Relaxed structures from a DFT study of these cases:
- isopropoxodimethylaluminium adsorbed on amorphous HfO2 with 6.7 OH per nm²
- the reaction O-H* + AlMe2(OiPr) → O-AlMe2* + iPrOH (AlMe2(OiPr) = isopropoxodimethylaluminium) on amorphous HfO2 with 6.7 OH per nm²
- the reaction AlMe2(OiPr) → AlMe(OiPr)* + Me* (AlMe2(OiPr) = isopropoxodimethylaluminium) on amorphous HfO2 with 6.7 OH per nm²
- the reaction O-H* + AlMe2(OiPr) → O-AlMe(OiPr)* + CH4 (AlMe2(OiPr) = isopropoxodimethylaluminium) on amorphous HfO2 with 6.7 OH per nm²

They can include metastable forms and reference structures, such as a clean host or a free molecule. Learned potentials proposed many of the starting structures, and made any amorphous part.

A slab (AlC4H23Hf28O64), relaxed in r2SCAN+rVV10 with the first 49 atoms held:
120
Lattice="11.0452 0 0 -0.3012 10.8186 0 0 0 35" pbc="T T F"
H 3.936 6.808 6
O 4.146 7.474 6.655
H 0.503 1.544 7.021
H 2.618 3.776 7.006
O 1.034 0.885 7.479
O 1.971 3.436 7.627
H 6.892 8.544 7.691
O 1.544 9.102 7.87
O 9.528 8.735 8.066
Hf 3.057 7.979 8.209
H 4.377 10.627 8.22
O 2.018 6.307 8.3
O 4.565 9.685 8.312
O 6.901 8.256 8.61
Hf -0.088 9.996 8.558
O 10.165 4.413 8.75
Hf 2.333 1.742 8.914
O 4.261 1.958 8.916
Hf 1.026 4.792 8.981
H 6.879 6.044 8.958
O 9.872 0.572 9.287
O 6.962 5.309 9.578
O 7.57 2.533 9.751
Hf 8.725 8.243 9.782
O 1.72 0.124 9.932
Hf 5.617 9.168 10.042
O 1.548 3.061 10.13
Hf 8.717 4.309 10.109
O 3.958 7.954 10.117
Hf 5.618 2.347 10.356
O 9.403 6.454 10.39
O 10.53 9.066 10.431
O 5.564 0.263 10.567
Hf 8.797 1.012 10.78
O 7.66 9.826 10.836
O 0.983 5.385 10.872
O 5.046 4.194 10.951
O 6.887 7.56 10.973
O 9.74 2.813 11.216
Hf 6.206 5.764 11.69
O 1.466 8.172 11.661
Hf 0.732 10.249 11.7
Hf -0.152 6.857 11.828
Hf 0.517 3.438 11.92
O 7.726 4.499 11.956
O 4.279 2.08 12.061
O 6.846 1.814 12.203
Hf 3.387 7.977 12.179
O 5.192 9.052 12.168
O 9.972 0.157 12.254
O 0.987 1.479 12.336
O 4.176 6.12 12.33
Hf 5.175 0.306 12.649
O 10.297 5.046 12.601
O 2.808 10.185 12.572
Hf 4.018 3.993 12.746
O 9.42 8.107 12.783
Hf 7.389 8.666 12.765
O 2.082 3.854 13.15
O 6.801 6.854 13.505
O 6.698 10.437 13.49
Hf 7.492 3.14 13.6
O 5.763 4.257 13.589
O 0.472 9.916 13.736
O 0.394 6.883 13.914
Hf 10.784 1.059 13.979
O 8.864 1.722 14.237
O 10.955 3.157 14.212
O 3.022 8.128 14.255
O 4.438 0.241 14.542
Hf 10.185 5.162 14.585
Hf 10.157 8.615 14.739
O 8.267 4.67 14.806
H 5.713 5.006 14.775
Hf 2.283 10.142 14.759
O 7.983 8.779 14.857
O 6.57 1.866 15.017
O 3.137 5.215 14.957
Hf 7.918 0.137 15.132
O 1.559 1.239 15.075
Hf 1.806 3.329 15.134
O 3.861 2.895 15.275
Hf 1.893 6.843 15.352
O 9.642 10.54 15.399
Hf 7.388 6.723 15.508
O 9.465 6.858 15.598
O 5.734 5.469 15.706
O 0.719 5.046 15.828
O 0.996 8.631 15.883
Hf 5.002 1.43 16.125
Hf 4.138 4.63 16.638
H 5.305 7.665 16.737
O 6.216 7.969 16.663
O 3.153 10.782 16.725
O 6.249 10.751 16.698
H 6.107 9.784 16.865
O 3.045 6.484 17.138
O 2.371 3.554 17.242
O 5.487 3.104 17.306
H 2.838 0.033 17.46
O 7.68 5.543 17.512
H 1.697 4.07 17.698
H 10.319 5.306 17.824
H 8.803 7.221 17.838
H 2.939 6.87 18.009
Al 6.603 4.214 18.193
C 8.515 6.325 18.4
O 5.123 5.261 18.487
H 5.303 6.199 18.605
C 9.793 5.579 18.74
H 8.232 2.523 19.198
H 9.582 4.677 19.315
H 10.451 6.22 19.333
H 6.908 7.428 19.32
C 7.439 3.161 19.607
C 7.751 6.804 19.625
H 6.688 2.484 20.025
H 7.392 5.975 20.239
H 8.403 7.418 20.249
H 7.878 3.712 20.44

A slab (AlC4H23Hf28O64), relaxed in r2SCAN+rVV10 with the first 49 atoms held:
120
Lattice="11.0452 0 0 -0.3012 10.8186 0 0 0 35" pbc="T T F"
H 3.936 6.808 6
O 4.146 7.474 6.655
H 0.503 1.544 7.021
H 2.618 3.776 7.006
O 1.034 0.885 7.479
O 1.971 3.436 7.627
H 6.892 8.544 7.691
O 1.544 9.102 7.87
O 9.528 8.735 8.066
Hf 3.057 7.979 8.209
H 4.377 10.627 8.22
O 2.018 6.307 8.3
O 4.565 9.685 8.312
O 6.901 8.256 8.61
Hf -0.088 9.996 8.558
O 10.165 4.413 8.75
Hf 2.333 1.742 8.914
O 4.261 1.958 8.916
Hf 1.026 4.792 8.981
H 6.879 6.044 8.958
O 9.872 0.572 9.287
O 6.962 5.309 9.578
O 7.57 2.533 9.751
Hf 8.725 8.243 9.782
O 1.72 0.124 9.932
Hf 5.617 9.168 10.042
O 1.548 3.061 10.13
Hf 8.717 4.309 10.109
O 3.958 7.954 10.117
Hf 5.618 2.347 10.356
O 9.403 6.454 10.39
O 10.53 9.066 10.431
O 5.564 0.263 10.567
Hf 8.797 1.012 10.78
O 7.66 9.826 10.836
O 0.983 5.385 10.872
O 5.046 4.194 10.951
O 6.887 7.56 10.973
O 9.74 2.813 11.216
Hf 6.206 5.764 11.69
O 1.466 8.172 11.661
Hf 0.732 10.249 11.7
Hf -0.152 6.857 11.828
Hf 0.517 3.438 11.92
O 7.726 4.499 11.956
O 4.279 2.08 12.061
O 6.846 1.814 12.203
Hf 3.387 7.977 12.179
O 5.192 9.052 12.168
O 9.981 0.155 12.246
O 0.989 1.482 12.344
O 4.172 6.119 12.326
Hf 5.156 0.301 12.646
O 10.304 5.043 12.603
O 2.803 10.185 12.56
Hf 4.019 3.995 12.766
O 9.415 8.098 12.813
Hf 7.385 8.681 12.758
O 2.076 3.874 13.148
O 6.771 6.873 13.466
O 6.696 10.445 13.503
Hf 7.486 3.137 13.595
O 5.782 4.271 13.571
O 0.466 9.91 13.737
O 0.411 6.873 13.92
Hf 10.79 1.057 13.98
O 8.859 1.712 14.2
O -0.082 3.152 14.234
O 3.031 8.128 14.252
O 4.439 0.205 14.538
Hf 10.247 5.155 14.59
O 8.293 4.722 14.786
H 5.728 5.037 14.764
Hf 10.174 8.603 14.761
Hf 2.279 10.123 14.761
O 7.928 8.738 14.883
O 3.184 5.219 14.953
Hf 7.909 0.151 15.144
O 1.57 1.232 15.074
O 6.583 1.885 15.075
Hf 1.846 3.324 15.138
O 3.902 2.901 15.191
Hf 7.478 6.655 15.4
Hf 1.938 6.824 15.375
O 9.621 10.521 15.382
O 9.512 6.838 15.644
O 5.793 5.476 15.694
O 0.772 5.049 15.824
O 1.006 8.63 15.874
Hf 4.952 1.43 16.12
H 8.956 2.369 16.528
Hf 4.207 4.653 16.664
O 3.146 10.756 16.721
O 6.231 10.764 16.722
H 6.029 9.879 17.053
O 2.403 3.565 17.211
O 3.04 6.43 17.162
O 6.841 7.366 17.208
H 9.769 4.506 17.425
O 5.216 2.945 17.483
H 2.549 10.816 17.472
H 10.364 2.094 17.576
C 9.319 2.418 17.557
H 1.731 4.115 17.631
H 7.503 7.752 17.789
O 7.824 4.272 17.938
H 3.205 6.929 17.965
C 9.151 3.848 18.063
H 5.857 6.137 18.112
H 8.738 1.727 18.18
O 5.318 5.346 18.355
Al 6.303 3.824 18.636
C 9.662 3.999 19.49
H 10.719 3.73 19.561
H 9.542 5.03 19.825
H 9.101 3.348 20.165
C 6.24 3.062 20.43
H 6.72 2.079 20.478
H 5.208 2.921 20.768
H 6.738 3.69 21.175

A slab (AlC5H27Hf28O64), relaxed in r2SCAN+rVV10 with the first 49 atoms held:
125
Lattice="11.0452 0 0 -0.3012 10.8186 0 0 0 35" pbc="T T F"
H 3.936 6.808 6
O 4.146 7.474 6.655
H 0.503 1.544 7.021
H 2.618 3.776 7.006
O 1.034 0.885 7.479
O 1.971 3.436 7.627
H 6.892 8.544 7.691
O 1.544 9.102 7.87
O 9.528 8.735 8.066
Hf 3.057 7.979 8.209
H 4.377 10.627 8.22
O 2.018 6.307 8.3
O 4.565 9.685 8.312
O 6.901 8.256 8.61
Hf -0.088 9.996 8.558
O 10.165 4.413 8.75
Hf 2.333 1.742 8.914
O 4.261 1.958 8.916
Hf 1.026 4.792 8.981
H 6.879 6.044 8.958
O 9.872 0.572 9.287
O 6.962 5.309 9.578
O 7.57 2.533 9.751
Hf 8.725 8.243 9.782
O 1.72 0.124 9.932
Hf 5.617 9.168 10.042
O 1.548 3.061 10.13
Hf 8.717 4.309 10.109
O 3.958 7.954 10.117
Hf 5.618 2.347 10.356
O 9.403 6.454 10.39
O 10.53 9.066 10.431
O 5.564 0.263 10.567
Hf 8.797 1.012 10.78
O 7.66 9.826 10.836
O 0.983 5.385 10.872
O 5.046 4.194 10.951
O 6.887 7.56 10.973
O 9.74 2.813 11.216
Hf 6.206 5.764 11.69
O 1.466 8.172 11.661
Hf 0.732 10.249 11.7
Hf -0.152 6.857 11.828
Hf 0.517 3.438 11.92
O 7.726 4.499 11.956
O 4.279 2.08 12.061
O 6.846 1.814 12.203
Hf 3.387 7.977 12.179
O 5.192 9.052 12.168
O 9.931 0.173 12.281
O 0.97 1.492 12.357
O 4.189 6.151 12.369
O 10.288 5.042 12.612
O 2.76 10.165 12.561
Hf 5.169 0.317 12.658
Hf 4.034 3.956 12.826
O 9.409 8.108 12.801
Hf 7.384 8.745 12.76
O 2.038 4.111 13.175
O 6.849 6.871 13.395
Hf 7.41 3.181 13.59
O 5.793 4.382 13.64
O 6.655 10.45 13.605
O 0.394 9.901 13.73
O 0.397 6.86 13.933
Hf 10.737 1.065 13.984
O -0.056 3.135 14.236
O 8.807 1.74 14.306
O 3.048 8.087 14.275
O 4.375 0.183 14.514
O 3.778 2.752 14.537
Hf 10.287 5.115 14.595
Hf 10.139 8.549 14.746
Hf 2.221 10.105 14.739
O 8.297 4.713 14.807
O 7.947 8.697 14.915
O 1.519 1.19 15.043
O 6.459 1.975 15.077
Hf 1.917 3.294 15.12
H 4.867 7.617 15.15
Hf 7.734 0.339 15.324
O 3.348 5.228 15.326
Hf 7.477 6.646 15.265
Hf 1.917 6.825 15.414
O 9.653 10.511 15.523
O 9.505 6.788 15.619
O 0.848 5.01 15.838
O 5.463 7.188 15.786
O 0.942 8.602 15.859
Hf 4.565 1.602 15.98
H 6.205 3.445 16.392
O 6.078 0.121 16.672
O 3.015 10.736 16.662
O 5.347 3.483 16.841
Hf 4.621 5.5 16.807
H 5.367 10.098 16.9
O 2.837 2.657 16.962
O 6.785 5.731 17.06
O 8.644 0.962 17.231
H 8.855 3.568 17.211
O 3.048 6.979 17.167
H 2.631 0.128 17.309
Al 9.731 10.607 17.368
H 7.317 5.048 17.479
H 3.017 3.297 17.668
H 1.107 1.285 17.816
H 8.031 8.652 17.784
H 7.062 2.032 17.944
H 9.674 8.02 17.874
H 2.805 7.244 18.056
C 9.056 8.896 18.09
C 8.098 1.829 18.229
C 8.88 3.132 18.216
C 0.557 0.481 18.308
H 9.927 2.963 18.48
H 0.937 10.456 18.485
O 3.961 5.033 18.642
H 8.465 3.845 18.935
H 4.474 4.419 19.172
H 9.034 8.986 19.183
H 0.288 0.846 19.305
H 7.523 0.218 19.535
C 8.082 1.153 19.587
H 9.096 0.937 19.932
H 7.607 1.801 20.326

A slab (H14Hf28O63), relaxed in r2SCAN+rVV10 with the first 49 atoms held:
105
Lattice="11.0452 0 0 -0.3012 10.8186 0 0 0 35" pbc="T T F"
H 3.936 6.808 6
O 4.146 7.474 6.655
H 0.503 1.544 7.021
H 2.618 3.776 7.006
O 1.034 0.885 7.479
O 1.971 3.436 7.627
H 6.892 8.544 7.691
O 1.544 9.102 7.87
O 9.528 8.735 8.066
Hf 3.057 7.979 8.209
H 4.377 10.627 8.22
O 2.018 6.307 8.3
O 4.565 9.685 8.312
O 6.901 8.256 8.61
Hf -0.088 9.996 8.558
O 10.165 4.413 8.75
Hf 2.333 1.742 8.914
O 4.261 1.958 8.916
Hf 1.026 4.792 8.981
H 6.879 6.044 8.958
O 9.872 0.572 9.287
O 6.962 5.309 9.578
O 7.57 2.533 9.751
Hf 8.725 8.243 9.782
O 1.72 0.124 9.932
Hf 5.617 9.168 10.042
O 1.548 3.061 10.13
Hf 8.717 4.309 10.109
O 3.958 7.954 10.117
Hf 5.618 2.347 10.356
O 9.403 6.454 10.39
O 10.53 9.066 10.431
O 5.564 0.263 10.567
Hf 8.797 1.012 10.78
O 7.66 9.826 10.836
O 0.983 5.385 10.872
O 5.046 4.194 10.951
O 6.887 7.56 10.973
O 9.74 2.813 11.216
Hf 6.206 5.764 11.69
O 1.466 8.172 11.661
Hf 0.732 10.249 11.7
Hf -0.152 6.857 11.828
Hf 0.517 3.438 11.92
O 7.726 4.499 11.956
O 4.279 2.08 12.061
O 6.846 1.814 12.203
Hf 3.387 7.977 12.179
O 5.192 9.052 12.168
O 9.949 0.184 12.266
O 0.982 1.495 12.359
O 4.188 6.151 12.368
O 10.288 5.042 12.617
O 2.776 10.18 12.577
Hf 5.145 0.321 12.654
Hf 7.395 8.71 12.736
Hf 4.038 3.957 12.832
O 9.408 8.122 12.82
O 2.047 4.098 13.18
O 6.858 6.848 13.382
O 6.697 10.46 13.51
Hf 7.41 3.179 13.587
O 5.791 4.387 13.651
O 0.417 9.899 13.732
O 0.402 6.854 13.932
Hf 10.74 1.062 14
O 8.814 1.78 14.321
O -0.043 3.143 14.253
O 3.053 8.079 14.272
O 3.789 2.715 14.541
O 4.448 0.107 14.556
Hf 10.291 5.13 14.602
O 8.302 4.72 14.818
Hf 10.129 8.616 14.772
Hf 2.238 10.102 14.76
O 7.864 8.69 14.922
O 6.453 1.934 15.005
O 1.528 1.177 15.06
Hf 1.926 3.286 15.131
H 4.851 7.595 15.141
Hf 7.786 0.239 15.175
O 3.343 5.196 15.316
Hf 7.469 6.636 15.259
Hf 1.912 6.822 15.404
O 9.521 10.522 15.372
O 9.493 6.831 15.63
O 0.849 5.012 15.847
O 5.449 7.149 15.766
O 0.958 8.608 15.856
Hf 4.629 1.598 15.963
H 6.268 3.436 16.397
O 3.057 10.763 16.689
O 6.364 0.203 16.753
O 5.402 3.468 16.828
Hf 4.622 5.472 16.791
O 2.868 2.644 16.97
O 6.788 5.748 17.078
O 3.05 6.947 17.158
H 5.774 10.201 17.166
H 2.673 0.234 17.303
H 7.309 5.059 17.497
H 3.046 3.286 17.674
H 2.827 7.24 18.043
O 3.986 5.004 18.635
H 4.517 4.398 19.158
